Relaxed point defects in GeGa2Te2 (P-3m1)

Each is one defect in a periodic cell, named by the atoms that it adds and removes. Nearby atoms may have rearranged, and its site needn't be the most stable one. Unless it was free, the lattice is the bulk crystal's, which may come from another functional.

One interstitial Te atom (Ga72Ge36Te73, charge -2), loosely relaxed in r2SCAN+rVV10:
181
Lattice="12.1715 0 0 6.0858 10.5409 0 0 0 40.3768" pbc="T T T"
Ge 4.041 0.008 1.237
Ge 8.1 0.009 1.237
Ge 12.156 0.009 1.227
Ge 6.069 3.522 1.233
Ge 10.126 3.526 1.227
Ge 14.182 3.52 1.229
Ge 8.098 7.035 1.22
Ge 12.155 7.035 1.232
Ge 16.212 7.032 1.229
Ge 4.043 2.355 2.038
Ge 8.106 2.357 2.035
Ge 12.158 2.355 2.031
Ge 6.078 5.87 2.029
Ge 10.129 5.87 2.034
Ge 14.188 5.863 2.032
Ge 8.102 9.375 2.027
Ge 12.162 9.379 2.037
Ge 16.223 9.377 2.031
Ga 12.174 2.349 4.464
Ga 4.056 2.352 4.473
Ga 8.116 2.351 4.468
Ga 6.086 5.863 4.461
Ga 10.142 5.866 4.468
Ga 14.207 5.861 4.464
Ga 8.112 9.376 4.455
Ga 12.175 9.378 4.47
Ga 16.239 9.372 4.461
Te 2.024 1.165 5.714
Te 6.087 1.178 5.719
Te 10.147 1.17 5.712
Te 4.061 4.696 5.726
Te 8.112 4.692 5.725
Te 12.173 4.693 5.72
Te 6.094 8.202 5.722
Te 10.139 8.209 5.72
Te 14.21 8.201 5.713
Te 3.773 2.405 8.755
Te 12.21 9.177 8.943
Te 8.113 2.285 9.042
Te 12.1 2.311 9.172
Te 14.182 5.723 9.233
Te 16.249 9.267 9.244
Te 6.045 5.747 9.292
Te 10.05 5.853 9.3
Te 8.145 9.373 9.334
Ga 10.066 1.149 10.399
Ga 2.038 1.304 10.403
Ga 4 4.411 10.437
Ga 14.128 8.082 10.406
Ga 8.076 4.485 10.467
Ga 12.103 4.631 10.457
Ga 6.113 8.116 10.484
Ga 10.29 8.266 10.483
Ga 7.422 0.268 10.949
Te 5.108 1.232 11.555
Ga 9.969 1.109 12.833
Ga 14.117 8.226 12.849
Ga 2.049 1.285 12.885
Ga 3.981 4.506 12.913
Ga 8.028 4.541 12.901
Ga 12.101 4.614 12.887
Ga 6.076 8.153 12.888
Ga 10.209 8.227 12.92
Ga 5.842 1.104 13.935
Te 12.033 2.286 14.137
Te 6.018 5.789 14.125
Te 10.052 5.815 14.096
Te 14.128 5.814 14.128
Te 16.195 9.323 14.115
Te 8.112 9.408 14.071
Te 8.148 2.32 14.411
Te 12.186 9.08 14.548
Te 3.702 2.507 14.718
Te 10.14 1.179 17.719
Te 8.097 4.731 17.717
Te 12.161 4.711 17.659
Te 4.056 4.755 17.747
Te 6.079 8.232 17.74
Te 10.12 8.23 17.735
Te 14.221 8.225 17.747
Te 1.993 1.182 17.751
Te 6.081 1.202 17.782
Ga 10.137 3.543 18.943
Ga 14.179 3.556 18.948
Ga 12.166 7.038 18.948
Ga 4.029 0.023 18.997
Ga 8.127 0.02 19.007
Ga 12.145 0.02 19.023
Ga 6.077 3.57 18.993
Ga 8.099 7.056 19.007
Ga 16.239 7.075 19.033
Ga 4.057 0.04 21.406
Ga 8.138 0.039 21.42
Ga 12.166 0.031 21.434
Ga 6.097 3.584 21.405
Ga 10.15 3.565 21.363
Ga 14.199 3.572 21.365
Ga 8.11 7.081 21.422
Ga 12.178 7.07 21.366
Ga 16.259 7.098 21.442
Te 4.055 2.398 22.643
Te 8.125 2.397 22.658
Te 12.174 2.398 22.65
Te 6.098 5.903 22.719
Te 10.153 5.898 22.651
Te 14.204 5.907 22.651
Te 8.12 9.416 22.701
Te 12.177 9.401 22.658
Te 16.23 9.422 22.74
Te 2.057 1.232 26.157
Te 6.118 1.232 26.153
Te 10.173 1.234 26.156
Te 4.088 4.747 26.158
Te 8.146 4.747 26.156
Te 12.201 4.747 26.156
Te 6.116 8.259 26.156
Te 10.172 8.258 26.155
Te 14.231 8.258 26.157
Ga 4.089 2.402 27.421
Ga 8.146 2.404 27.422
Ga 12.202 2.404 27.423
Ga 6.118 5.917 27.422
Ga 10.174 5.917 27.423
Ga 14.23 5.916 27.423
Ga 8.145 9.43 27.422
Ga 12.202 9.43 27.42
Ga 16.26 9.431 27.421
Ga 4.086 2.398 29.846
Ga 8.141 2.397 29.847
Ga 12.203 2.4 29.848
Ga 6.113 5.909 29.847
Ga 10.174 5.912 29.847
Ga 14.228 5.909 29.847
Ga 8.145 9.428 29.847
Ga 12.2 9.427 29.845
Ga 16.255 9.427 29.846
Te 2.057 1.228 31.123
Te 6.112 1.226 31.122
Te 10.171 1.228 31.118
Te 4.083 4.738 31.122
Te 8.142 4.74 31.118
Te 12.199 4.74 31.124
Te 6.113 8.254 31.114
Te 10.172 8.254 31.119
Te 14.226 8.252 31.118
Te 4.028 2.333 34.653
Te 8.083 2.333 34.652
Te 12.141 2.333 34.658
Te 6.056 5.848 34.654
Te 10.112 5.848 34.657
Te 14.171 5.848 34.655
Te 8.082 9.362 34.654
Te 12.143 9.362 34.652
Te 16.198 9.363 34.654
Ga 1.999 1.16 35.923
Ga 6.054 1.159 35.923
Ga 10.109 1.161 35.923
Ga 4.026 4.673 35.922
Ga 8.082 4.672 35.921
Ga 12.141 4.675 35.923
Ga 6.052 8.188 35.923
Ga 10.112 8.19 35.921
Ga 14.168 8.189 35.923
Ge 4.026 4.674 38.35
Ge 8.081 4.673 38.348
Ge 12.141 4.675 38.35
Ge 6.053 8.189 38.349
Ge 10.113 8.189 38.348
Ge 1.999 1.16 38.35
Ge 6.055 1.16 38.352
Ge 10.109 1.162 38.351
Ge 14.168 8.189 38.351
Ge 10.115 3.508 39.148
Ge 14.173 3.506 39.15
Ge 8.088 7.019 39.144
Ge 18.23 10.535 39.148
Ge 6.058 3.505 39.153
Ge 12.144 7.02 39.152
Ge 16.201 7.019 39.151
Ge 10.117 10.533 39.155
Ge 14.173 10.533 39.156

One interstitial Te atom (Ga72Ge36Te73, charge -1, atomic moments summing to 0.6 μB), loosely relaxed in r2SCAN+rVV10:
181
Lattice="12.1715 0 0 6.0858 10.5409 0 0 0 40.3768" pbc="T T T"
Ge 4.056 0.018 1.218
Ge 8.113 0.016 1.22
Ge 12.171 0.018 1.212
Ge 6.078 3.53 1.22
Ge 10.137 3.53 1.212
Ge 14.192 3.53 1.214
Ge 8.114 7.041 1.205
Ge 12.165 7.043 1.214
Ge 16.223 7.041 1.217
Ge 4.052 2.363 2.021
Ge 8.115 2.364 2.016
Ge 12.169 2.364 2.015
Ge 6.091 5.879 2.009
Ge 10.144 5.873 2.019
Ge 14.195 5.874 2.016
Ge 8.117 9.382 2.002
Ge 12.174 9.387 2.018
Ge 16.236 9.387 2.009
Ga 4.063 2.358 4.45
Ga 8.125 2.354 4.444
Ga 12.184 2.361 4.444
Ga 6.095 5.873 4.433
Ga 14.209 5.866 4.445
Ga 8.12 9.378 4.423
Ga 12.187 9.384 4.446
Ga 16.25 9.373 4.434
Ga 10.159 5.866 4.45
Te 2.031 1.164 5.688
Te 6.094 1.185 5.699
Te 10.158 1.171 5.683
Te 4.071 4.707 5.696
Te 8.119 4.699 5.696
Te 12.184 4.696 5.72
Te 6.104 8.205 5.701
Te 10.147 8.215 5.69
Te 14.222 8.208 5.692
Te 3.674 2.499 8.764
Te 12.169 9.172 8.892
Te 8.194 2.325 8.962
Te 16.259 9.284 9.241
Te 12.122 2.293 9.262
Te 6.044 5.751 9.305
Te 10.054 5.844 9.314
Te 14.169 5.795 9.29
Te 8.145 9.388 9.347
Ga 10.067 1.138 10.438
Ga 14.127 8.172 10.435
Ga 2.088 1.29 10.462
Ga 3.984 4.468 10.456
Ga 8.062 4.49 10.496
Ga 12.105 4.642 10.484
Ga 6.12 8.122 10.501
Ga 10.263 8.25 10.484
Ga 7.308 0.368 10.603
Te 5.207 1.36 11.556
Ga 9.931 1.111 12.884
Ga 2.016 1.268 12.935
Ga 3.976 4.536 12.927
Ga 8.019 4.544 12.933
Ga 12.083 4.649 12.906
Ga 6.068 8.158 12.907
Ga 10.194 8.242 12.927
Ga 14.092 8.254 12.892
Ga 5.864 1.14 13.969
Te 12.013 2.29 14.12
Te 6.012 5.798 14.146
Te 10.038 5.843 14.12
Te 14.119 5.855 14.127
Te 16.186 9.322 14.148
Te 8.104 9.396 14.11
Te 8.156 2.351 14.484
Te 12.154 9.113 14.564
Te 3.696 2.513 14.712
Te 10.137 1.161 17.73
Te 8.094 4.71 17.727
Te 12.156 4.69 17.676
Te 6.074 8.208 17.728
Te 10.111 8.206 17.737
Te 14.21 8.205 17.749
Te 1.988 1.153 17.758
Te 6.068 1.183 17.805
Te 4.048 4.732 17.77
Ga 10.131 3.52 18.957
Ga 14.17 3.526 18.967
Ga 6.075 3.553 19.017
Ga 8.087 7.037 19.011
Ga 12.156 7.021 18.959
Ga 16.234 7.062 19.038
Ga 10.103 10.532 19.018
Ga 14.206 10.538 19.02
Ga 18.223 10.527 19.026
Ga 4.054 0.016 21.422
Ga 8.127 0.014 21.43
Ga 12.162 0.004 21.434
Ga 10.148 3.531 21.373
Ga 14.199 3.542 21.378
Ga 6.093 3.553 21.424
Ga 12.176 7.04 21.373
Ga 8.108 7.051 21.423
Ga 16.246 7.072 21.444
Te 4.051 2.369 22.658
Te 8.124 2.367 22.67
Te 12.174 2.368 22.654
Te 6.091 5.88 22.713
Te 10.152 5.866 22.651
Te 14.197 5.875 22.658
Te 8.115 9.387 22.697
Te 12.169 9.371 22.665
Te 16.223 9.398 22.735
Te 2.057 1.225 26.168
Te 6.114 1.223 26.167
Te 10.172 1.225 26.17
Te 4.083 4.737 26.169
Te 8.144 4.737 26.171
Te 12.2 4.738 26.166
Te 10.171 8.249 26.168
Te 6.114 8.251 26.175
Te 14.227 8.25 26.17
Ga 4.086 2.396 27.433
Ga 8.143 2.396 27.434
Ga 12.201 2.398 27.434
Ga 6.114 5.907 27.435
Ga 10.174 5.909 27.435
Ga 14.228 5.909 27.434
Ga 8.146 9.425 27.434
Ga 12.199 9.423 27.434
Ga 16.256 9.425 27.435
Ga 4.082 2.395 29.858
Ga 8.137 2.395 29.858
Ga 12.199 2.397 29.858
Ga 6.11 5.909 29.859
Ga 10.17 5.909 29.859
Ga 14.226 5.908 29.858
Ga 8.141 9.425 29.857
Ga 12.196 9.423 29.858
Ga 16.254 9.423 29.859
Te 2.053 1.224 31.128
Te 6.108 1.223 31.128
Te 10.167 1.225 31.125
Te 4.081 4.736 31.128
Te 8.138 4.738 31.126
Te 12.196 4.737 31.129
Te 6.112 8.251 31.125
Te 10.166 8.25 31.128
Te 14.224 8.25 31.126
Te 4.035 2.334 34.649
Te 8.088 2.331 34.646
Te 12.147 2.333 34.649
Te 6.06 5.85 34.648
Te 10.116 5.846 34.648
Te 14.176 5.849 34.648
Te 8.088 9.361 34.649
Te 12.148 9.362 34.647
Te 16.204 9.361 34.647
Ga 2.004 1.16 35.912
Ga 6.061 1.159 35.915
Ga 10.115 1.159 35.911
Ga 4.031 4.674 35.912
Ga 8.085 4.67 35.91
Ga 12.145 4.674 35.911
Ga 6.058 8.188 35.915
Ga 10.118 8.188 35.91
Ga 14.174 8.188 35.913
Ge 2.004 1.164 38.338
Ge 6.061 1.164 38.342
Ge 10.117 1.164 38.338
Ge 4.032 4.678 38.339
Ge 8.088 4.674 38.336
Ge 12.145 4.678 38.337
Ge 6.062 8.191 38.342
Ge 10.118 8.192 38.335
Ge 14.175 8.191 38.34
Ge 6.063 3.51 39.141
Ge 10.121 3.51 39.135
Ge 14.178 3.51 39.137
Ge 8.097 7.02 39.13
Ge 12.149 7.024 39.136
Ge 16.207 7.023 39.14
Ge 10.121 10.537 39.14
Ge 14.18 10.536 39.141
Ge 18.236 10.539 39.136

Ga in place of one Te atom (Ga73Ge36Te71, charge -1), loosely relaxed in r2SCAN+rVV10:
180
Lattice="12.1715 0 0 6.0858 10.5409 0 0 0 40.3768" pbc="T T T"
Ge 8.129 0.011 1.248
Ge 6.098 3.524 1.223
Ge 10.165 3.524 1.226
Ge 4.072 7.038 1.248
Ge 8.132 7.047 1.228
Ge 0.035 0.022 1.269
Ge 4.048 0.029 1.274
Ge 2.047 3.494 1.273
Ge 12.19 7.04 1.252
Ge 8.135 2.365 2.023
Ge 6.113 5.868 2.023
Ge 10.157 5.868 2.019
Ge 14.222 5.853 2.032
Ge 12.177 9.394 2.034
Ge 16.259 9.391 2.036
Ge 4.107 2.374 2.105
Ge 12.171 2.367 2.1
Ge 8.134 9.364 2.104
Ga 10.172 5.876 4.446
Ga 8.137 2.338 4.455
Ga 6.089 5.882 4.454
Ga 14.214 5.854 4.465
Ga 12.175 9.388 4.467
Ga 16.268 9.397 4.472
Ga 4.045 2.336 4.574
Ga 12.231 2.324 4.57
Ga 8.124 9.439 4.577
Ga 2.056 1.193 5.167
Te 6.136 1.177 5.734
Te 10.134 1.189 5.74
Te 4.084 4.727 5.729
Te 8.131 4.698 5.683
Te 12.166 4.713 5.71
Te 6.094 8.185 5.737
Te 10.162 8.182 5.709
Te 14.222 8.213 5.693
Te 4.035 2.327 9.211
Te 8.104 2.339 9.229
Te 12.179 2.325 9.211
Te 6.082 5.844 9.229
Te 10.13 5.846 9.225
Te 14.19 5.849 9.22
Te 8.107 9.378 9.208
Te 12.164 9.358 9.22
Te 16.219 9.36 9.222
Ga 2.021 1.161 10.512
Ga 6.071 1.16 10.485
Ga 10.139 1.163 10.484
Ga 4.044 4.672 10.485
Ga 8.107 4.676 10.506
Ga 12.162 4.672 10.484
Ga 6.081 8.193 10.484
Ga 10.13 8.191 10.484
Ga 14.191 8.188 10.495
Ga 2.015 1.163 12.938
Ga 6.073 1.163 12.914
Ga 10.135 1.162 12.913
Ga 4.045 4.671 12.915
Ga 8.102 4.676 12.93
Ga 12.161 4.674 12.913
Ga 6.078 8.189 12.913
Ga 10.13 8.189 12.913
Ga 14.187 8.188 12.921
Te 4.051 2.334 14.198
Te 8.106 2.329 14.191
Te 12.155 2.339 14.198
Te 6.069 5.849 14.193
Te 10.136 5.848 14.192
Te 14.19 5.845 14.19
Te 8.105 9.355 14.196
Te 12.158 9.363 14.189
Te 16.22 9.36 14.186
Te 2.028 1.167 17.714
Te 6.082 1.167 17.714
Te 10.138 1.164 17.717
Te 4.053 4.68 17.714
Te 8.112 4.681 17.711
Te 12.168 4.682 17.715
Te 6.081 8.194 17.714
Te 10.14 8.193 17.716
Te 14.199 8.194 17.711
Ga 6.08 3.507 18.975
Ga 10.137 3.506 18.975
Ga 14.194 3.506 18.976
Ga 8.107 7.019 18.975
Ga 12.168 7.021 18.976
Ga 16.222 7.019 18.976
Ga 6.081 10.533 18.976
Ga 10.138 10.532 18.977
Ga 14.192 10.531 18.977
Ga 4.062 0.008 21.388
Ga 8.122 0.011 21.389
Ga 12.174 0.009 21.388
Ga 2.034 3.523 21.388
Ga 6.09 3.523 21.387
Ga 10.148 3.522 21.386
Ga 4.063 7.037 21.389
Ga 8.12 7.038 21.386
Ga 12.175 7.036 21.388
Te 4.058 2.347 22.65
Te 12.174 2.348 22.649
Te 8.117 2.35 22.65
Te 6.09 5.862 22.649
Te 14.202 5.863 22.649
Te 8.115 9.377 22.649
Te 12.176 9.376 22.647
Te 10.144 5.86 22.65
Te 16.231 9.375 22.652
Te 2.042 1.179 26.167
Te 6.098 1.179 26.169
Te 10.155 1.18 26.169
Te 4.069 4.693 26.17
Te 8.127 4.693 26.169
Te 12.184 4.694 26.169
Te 6.098 8.207 26.169
Te 10.155 8.207 26.167
Te 14.213 8.207 26.168
Ga 4.07 2.351 27.438
Ga 8.127 2.351 27.438
Ga 12.185 2.351 27.436
Ga 6.098 5.865 27.438
Ga 10.156 5.865 27.437
Ga 14.213 5.865 27.438
Ga 8.128 9.378 27.437
Ga 12.185 9.378 27.437
Ga 16.242 9.378 27.437
Ga 4.067 2.351 29.861
Ga 8.124 2.352 29.861
Ga 12.182 2.352 29.86
Ga 6.097 5.864 29.861
Ga 10.153 5.865 29.861
Ga 14.21 5.865 29.861
Ga 8.125 9.378 29.861
Ga 12.182 9.378 29.861
Ga 16.239 9.378 29.861
Te 2.037 1.18 31.128
Te 6.095 1.179 31.128
Te 10.153 1.18 31.128
Te 4.067 4.693 31.129
Te 8.124 4.693 31.131
Te 12.181 4.693 31.129
Te 6.095 8.206 31.128
Te 10.153 8.206 31.129
Te 14.21 8.206 31.128
Te 4.04 2.326 34.681
Te 8.096 2.318 34.675
Te 12.155 2.327 34.682
Te 6.062 5.843 34.674
Te 10.132 5.844 34.678
Te 14.183 5.84 34.668
Te 8.099 9.354 34.681
Te 12.154 9.35 34.67
Te 16.214 9.354 34.67
Ga 6.065 1.146 35.945
Ga 10.126 1.149 35.945
Ga 2.011 1.153 35.949
Ga 4.033 4.669 35.945
Ga 8.092 4.665 35.926
Ga 12.158 4.668 35.948
Ga 6.066 8.183 35.944
Ga 10.126 8.184 35.949
Ga 14.183 8.181 35.937
Ge 8.103 4.676 38.349
Ge 2.013 1.157 38.375
Ge 6.069 1.158 38.373
Ge 10.132 1.154 38.372
Ge 4.039 4.67 38.373
Ge 12.164 4.668 38.376
Ge 6.068 8.191 38.371
Ge 10.129 8.196 38.377
Ge 14.183 8.185 38.366
Ge 6.083 3.51 39.15
Ge 4.044 0 39.189
Ge 2.022 3.496 39.188
Ge 10.131 3.506 39.152
Ge 8.104 7.018 39.153
Ge 12.16 7.018 39.17
Ge 16.217 7.018 39.166
Ge 14.19 10.53 39.167
Ge 18.252 10.534 39.186

Ge in place of one Ga atom (Ga71Ge37Te72, charge -1), relaxed in r2SCAN+rVV10:
180
Lattice="12.1715 0 0 6.0858 10.5409 0 0 0 40.3768" pbc="T T T"
Ge 0.012 0.011 1.235
Ge 4.07 0.013 1.238
Ge 8.126 0.012 1.238
Ge 2.044 3.524 1.239
Ge 6.099 3.526 1.239
Ge 10.156 3.525 1.237
Ge 4.069 7.039 1.238
Ge 8.127 7.04 1.237
Ge 12.185 7.039 1.236
Ge 4.077 2.358 2.043
Ge 8.132 2.357 2.037
Ge 12.189 2.357 2.034
Ge 6.103 5.872 2.038
Ge 10.161 5.872 2.034
Ge 14.217 5.87 2.036
Ge 8.131 9.385 2.035
Ge 12.188 9.384 2.037
Ge 16.246 9.385 2.037
Ga 4.073 2.36 4.477
Ga 8.125 2.353 4.47
Ga 12.188 2.353 4.464
Ga 6.096 5.871 4.47
Ga 10.159 5.871 4.464
Ga 14.218 5.864 4.468
Ga 8.128 9.387 4.466
Ga 12.186 9.39 4.468
Ga 16.242 9.384 4.469
Te 2.04 1.183 5.727
Te 6.098 1.182 5.736
Te 10.157 1.184 5.726
Te 4.069 4.7 5.737
Te 8.13 4.699 5.72
Te 12.181 4.692 5.724
Te 6.099 8.214 5.728
Te 10.153 8.211 5.725
Te 14.21 8.207 5.723
Te 8.037 2.34 9.196
Te 6.048 5.786 9.193
Te 3.963 2.276 9.272
Te 12.176 2.308 9.305
Te 14.171 5.829 9.272
Te 10.125 5.851 9.296
Te 12.141 9.347 9.269
Te 16.189 9.345 9.253
Te 8.088 9.41 9.311
Ga 5.979 1.206 10.462
Ga 10.052 1.2 10.461
Ga 4.039 4.56 10.462
Ga 8.068 4.656 10.501
Ga 6.068 8.1 10.455
Ga 14.167 8.172 10.516
Ga 12.156 4.654 10.561
Ga 10.11 8.206 10.561
Ge 0.761 0.449 11.147
Ga 6.133 1.174 12.889
Ga 10.218 1.173 12.89
Ga 4.087 4.717 12.889
Ga 8.09 4.671 12.936
Ga 14.188 8.188 12.937
Ga 6.122 8.264 12.884
Ga 2.154 1.252 12.962
Ga 12.166 4.661 12.987
Ga 10.123 8.208 12.986
Te 8.144 2.326 14.188
Te 4.155 2.394 14.22
Te 10.124 5.847 14.212
Te 14.215 5.846 14.203
Te 6.087 5.894 14.185
Te 12.176 9.384 14.204
Te 16.233 9.373 14.156
Te 12.179 2.347 14.282
Te 8.122 9.38 14.271
Te 2.031 1.17 17.704
Te 6.083 1.169 17.705
Te 10.136 1.164 17.703
Te 4.053 4.683 17.705
Te 8.108 4.68 17.694
Te 12.168 4.686 17.705
Te 6.078 8.197 17.701
Te 10.14 8.194 17.705
Te 14.199 8.195 17.702
Ga 6.08 3.51 18.957
Ga 10.134 3.507 18.952
Ga 14.194 3.51 18.959
Ga 8.105 7.018 18.952
Ga 12.167 7.025 18.961
Ga 16.223 7.022 18.962
Ga 10.14 10.534 18.961
Ga 14.193 10.533 18.961
Ga 18.252 10.537 18.955
Ga 0.002 0.006 21.37
Ga 4.065 0.005 21.375
Ga 8.122 0.006 21.375
Ga 2.035 3.524 21.374
Ga 6.09 3.52 21.372
Ga 10.149 3.517 21.368
Ga 4.062 7.035 21.376
Ga 8.119 7.034 21.368
Ga 12.179 7.035 21.375
Te 4.059 2.345 22.644
Te 8.117 2.347 22.642
Te 12.176 2.345 22.639
Te 6.09 5.86 22.642
Te 10.145 5.857 22.636
Te 14.203 5.861 22.649
Te 8.115 9.375 22.638
Te 12.177 9.373 22.647
Te 16.232 9.373 22.649
Te 2.04 1.18 26.163
Te 6.097 1.18 26.165
Te 10.155 1.181 26.163
Te 4.068 4.694 26.165
Te 8.127 4.694 26.165
Te 12.183 4.693 26.164
Te 6.098 8.207 26.164
Te 10.153 8.207 26.163
Te 14.213 8.208 26.164
Ga 4.068 2.352 27.429
Ga 8.127 2.352 27.429
Ga 12.184 2.352 27.429
Ga 6.098 5.865 27.429
Ga 10.156 5.866 27.429
Ga 14.211 5.866 27.429
Ga 8.126 9.38 27.429
Ga 12.183 9.378 27.428
Ga 16.242 9.38 27.429
Ga 4.068 2.352 29.854
Ga 8.125 2.352 29.854
Ga 12.182 2.353 29.854
Ga 6.097 5.865 29.854
Ga 10.153 5.864 29.854
Ga 14.211 5.865 29.854
Ga 8.126 9.378 29.854
Ga 12.183 9.38 29.853
Ga 16.239 9.378 29.854
Te 2.038 1.179 31.123
Te 6.096 1.18 31.124
Te 10.153 1.179 31.123
Te 4.068 4.693 31.124
Te 8.123 4.693 31.125
Te 12.181 4.694 31.124
Te 6.095 8.207 31.124
Te 10.155 8.205 31.123
Te 14.209 8.206 31.124
Te 4.045 2.33 34.665
Te 8.101 2.33 34.664
Te 12.159 2.33 34.664
Te 6.074 5.843 34.663
Te 10.132 5.844 34.666
Te 14.187 5.843 34.666
Te 8.102 9.357 34.665
Te 12.159 9.356 34.665
Te 16.216 9.356 34.664
Ga 2.013 1.156 35.931
Ga 6.071 1.156 35.931
Ga 10.127 1.156 35.929
Ga 4.043 4.67 35.931
Ga 8.099 4.67 35.931
Ga 12.157 4.669 35.933
Ga 6.071 8.183 35.931
Ga 10.127 8.184 35.932
Ga 14.185 8.184 35.931
Ge 2.011 1.158 38.359
Ge 6.069 1.158 38.359
Ge 10.125 1.157 38.357
Ge 4.04 4.671 38.359
Ge 8.096 4.671 38.359
Ge 12.154 4.67 38.361
Ge 6.068 8.184 38.359
Ge 10.125 8.186 38.36
Ge 14.183 8.185 38.359
Ge 6.072 3.504 39.16
Ge 10.128 3.503 39.158
Ge 14.188 3.503 39.16
Ge 8.101 7.017 39.158
Ge 12.159 7.017 39.158
Ge 16.215 7.017 39.159
Ge 10.13 10.532 39.159
Ge 14.187 10.531 39.159
Ge 18.243 10.53 39.157

Ge in place of one Te atom (Ga72Ge37Te71, charge -2), relaxed in r2SCAN+rVV10:
180
Lattice="12.1715 0 0 6.0858 10.5409 0 0 0 40.3768" pbc="T T T"
Ge 8.121 -0.001 1.246
Ge 4.065 7.023 1.249
Ge 0.025 0.01 1.26
Ge 4.039 0.021 1.267
Ge 2.042 3.477 1.271
Ge 6.083 3.506 1.262
Ge 10.182 3.5 1.261
Ge 12.183 7.028 1.255
Ge 8.126 7.062 1.265
Ge 8.135 2.353 2.027
Ge 14.215 5.839 2.037
Ge 6.11 5.86 2.03
Ge 10.151 5.856 2.033
Ge 12.17 9.384 2.035
Ge 16.248 9.375 2.033
Ge 4.078 2.349 2.137
Ge 12.192 2.335 2.135
Ge 8.123 9.387 2.134
Ga 8.142 2.332 4.458
Ga 14.216 5.84 4.473
Ga 6.087 5.885 4.461
Ga 10.195 5.888 4.463
Ga 12.168 9.387 4.472
Ga 16.247 9.38 4.47
Ga 3.832 2.206 4.595
Ga 12.458 2.182 4.591
Ga 8.121 9.704 4.588
Te 6.104 1.19 5.692
Te 10.171 1.179 5.691
Te 4.083 4.684 5.692
Te 8.138 4.699 5.678
Te 12.185 4.666 5.686
Te 6.108 8.22 5.688
Te 10.134 8.22 5.685
Te 14.206 8.199 5.693
Ge 2.066 1.195 5.948
Te 4.057 2.341 9.195
Te 8.102 2.337 9.229
Te 12.16 2.339 9.197
Te 6.077 5.845 9.229
Te 10.13 5.846 9.222
Te 14.186 5.849 9.23
Te 8.106 9.36 9.196
Te 12.164 9.357 9.231
Te 16.213 9.358 9.235
Ga 2.022 1.165 10.449
Ga 6.067 1.166 10.48
Ga 10.139 1.168 10.479
Ga 4.046 4.667 10.482
Ga 8.104 4.677 10.492
Ga 12.158 4.666 10.482
Ga 6.085 8.193 10.481
Ga 10.123 8.193 10.48
Ga 14.187 8.186 10.501
Ga 2.014 1.157 12.882
Ga 6.071 1.16 12.907
Ga 10.13 1.158 12.908
Ga 4.044 4.673 12.909
Ga 8.101 4.676 12.919
Ga 12.157 4.672 12.911
Ga 6.072 8.187 12.91
Ga 10.127 8.186 12.91
Ga 14.184 8.186 12.927
Te 4.036 2.327 14.183
Te 8.101 2.331 14.193
Te 12.165 2.326 14.185
Te 6.071 5.847 14.197
Te 10.131 5.846 14.199
Te 14.189 5.84 14.199
Te 8.1 9.365 14.189
Te 12.154 9.363 14.198
Te 16.218 9.36 14.199
Te 2.025 1.166 17.714
Te 6.08 1.169 17.71
Te 10.137 1.166 17.715
Te 4.053 4.679 17.711
Te 8.11 4.679 17.713
Te 12.166 4.68 17.716
Te 6.082 8.193 17.715
Te 10.136 8.192 17.717
Te 14.197 8.193 17.713
Ga 6.078 3.506 18.971
Ga 10.134 3.505 18.972
Ga 14.193 3.505 18.969
Ga 4.05 7.017 18.969
Ga 8.106 7.016 18.973
Ga 12.165 7.019 18.97
Ga 10.137 10.533 18.969
Ga 14.19 10.533 18.967
Ga 18.249 10.533 18.97
Ga 0.003 0.007 21.382
Ga 4.062 0.007 21.382
Ga 8.12 0.008 21.381
Ga 2.034 3.522 21.382
Ga 6.09 3.52 21.384
Ga 10.149 3.52 21.385
Ga 4.063 7.034 21.383
Ga 8.121 7.035 21.386
Ga 12.177 7.034 21.383
Te 4.057 2.345 22.648
Te 8.117 2.346 22.648
Te 12.176 2.345 22.648
Te 6.089 5.86 22.647
Te 10.145 5.858 22.649
Te 14.202 5.86 22.649
Te 8.116 9.376 22.648
Te 12.175 9.374 22.646
Te 16.23 9.373 22.649
Te 2.039 1.181 26.158
Te 6.098 1.182 26.164
Te 10.154 1.181 26.161
Te 4.067 4.695 26.167
Te 8.125 4.696 26.167
Te 12.181 4.696 26.167
Te 6.095 8.208 26.164
Te 10.153 8.208 26.165
Te 14.209 8.207 26.167
Ga 4.067 2.351 27.435
Ga 8.127 2.352 27.436
Ga 12.184 2.351 27.435
Ga 6.096 5.868 27.439
Ga 10.155 5.868 27.442
Ga 14.21 5.866 27.441
Ga 8.124 9.382 27.434
Ga 12.181 9.381 27.437
Ga 16.239 9.381 27.435
Ga 4.067 2.351 29.86
Ga 8.125 2.351 29.861
Ga 12.182 2.351 29.861
Ga 6.096 5.869 29.864
Ga 10.154 5.869 29.867
Ga 14.209 5.866 29.866
Ga 8.122 9.38 29.86
Ga 12.179 9.381 29.862
Ga 16.236 9.379 29.861
Te 2.038 1.18 31.125
Te 6.095 1.181 31.126
Te 10.152 1.179 31.125
Te 4.068 4.693 31.124
Te 8.123 4.693 31.124
Te 12.181 4.692 31.127
Te 6.092 8.21 31.128
Te 10.149 8.211 31.128
Te 14.206 8.209 31.126
Te 4.037 2.318 34.665
Te 8.096 2.32 34.667
Te 12.153 2.318 34.666
Te 6.069 5.832 34.663
Te 10.131 5.84 34.66
Te 14.184 5.83 34.658
Te 8.095 9.344 34.668
Te 12.153 9.349 34.662
Te 16.211 9.345 34.664
Ga 2.008 1.144 35.947
Ga 6.065 1.147 35.945
Ga 10.123 1.145 35.945
Ga 4.037 4.66 35.943
Ga 8.101 4.665 35.946
Ga 12.153 4.661 35.943
Ga 6.064 8.17 35.946
Ga 10.126 8.176 35.948
Ga 14.179 8.17 35.938
Ge 2.007 1.148 38.373
Ge 10.124 1.149 38.372
Ge 6.061 1.152 38.373
Ge 4.035 4.659 38.373
Ge 8.096 4.665 38.379
Ge 12.157 4.659 38.373
Ge 6.065 8.178 38.373
Ge 10.122 8.183 38.376
Ge 14.178 8.175 38.366
Ge 2.015 3.49 39.186
Ge 6.069 3.496 39.177
Ge 10.133 3.494 39.176
Ge 8.099 7.015 39.18
Ge 12.155 7.008 39.171
Ge 16.212 7.007 39.167
Ge 10.125 10.527 39.184
Ge 14.183 10.523 39.165
Ge 18.241 10.522 39.178
